Relaxed structures: WTe2 on PtSe2

In the stack, the two sheets are strained by up to about 3% to share a cell.

The stack (Pt12Se24Te26W13), relaxed in r2SCAN+rVV10:
75
Lattice="12.7747 0 0 -6.3874 11.0633 0 0 0 23.941" pbc="T T F"
Se 2.129 -0.001 6.999
Se 8.516 0 6.999
Se -1.065 1.844 7
Se 5.322 1.843 6.999
Se 2.129 3.688 6.999
Se 8.516 3.688 6.999
Se -1.064 5.532 6.998
Se 5.323 5.532 6.999
Se -4.257 7.375 6.999
Se 2.129 7.377 6.998
Se -1.065 9.219 6.998
Se 5.323 9.22 6.999
Pt 0 0 8.326
Pt 6.387 0 8.324
Pt 3.193 1.843 8.329
Pt 9.582 1.844 8.329
Pt 0 3.687 8.33
Pt 6.388 3.687 8.326
Pt -3.193 5.532 8.323
Pt 3.193 5.532 8.323
Pt 0 7.375 8.329
Pt 6.387 7.376 8.327
Pt -3.194 9.219 8.329
Pt 3.193 9.22 8.329
Se 4.255 3.691 9.65
Se 7.455 5.53 9.648
Se 4.257 -0.001 9.656
Se 10.646 -0.001 9.656
Se 1.063 1.845 9.656
Se 7.448 1.84 9.652
Se 10.645 3.686 9.655
Se 1.065 5.535 9.655
Se -2.127 7.374 9.656
Se 4.26 7.378 9.652
Se -5.319 9.22 9.654
Se 1.063 9.22 9.657
Te 2.277 0.736 13.34
Te 11.611 1.589 13.339
Te 8.174 2.441 13.345
Te 4.735 3.288 13.348
Te 1.293 4.14 13.34
Te -2.147 4.997 13.341
Te 7.187 5.846 13.349
Te 3.746 6.691 13.345
Te 0.309 7.545 13.338
Te -3.13 8.399 13.34
Te 6.203 9.247 13.342
Te 2.766 10.098 13.339
Te -0.67 10.949 13.339
W 0.31 0.17 15.141
W 9.646 1.021 15.141
W 6.208 1.872 15.144
W 2.767 2.722 15.142
W -0.673 3.573 15.141
W 8.663 4.426 15.143
W 5.223 5.276 15.144
W 1.782 6.126 15.142
W -1.656 6.979 15.142
W 7.68 7.831 15.143
W 4.24 8.68 15.142
W 0.802 9.531 15.141
W -2.638 10.383 15.141
Te 2.275 0.738 16.941
Te 11.611 1.588 16.941
Te 8.172 2.439 16.941
Te 4.732 3.29 16.942
Te 1.292 4.141 16.941
Te -2.147 4.993 16.941
Te 7.189 5.844 16.941
Te 3.749 6.694 16.941
Te 0.31 7.546 16.941
Te -3.129 8.397 16.941
Te 6.206 9.248 16.941
Te 2.766 10.099 16.94
Te -0.672 10.949 16.941
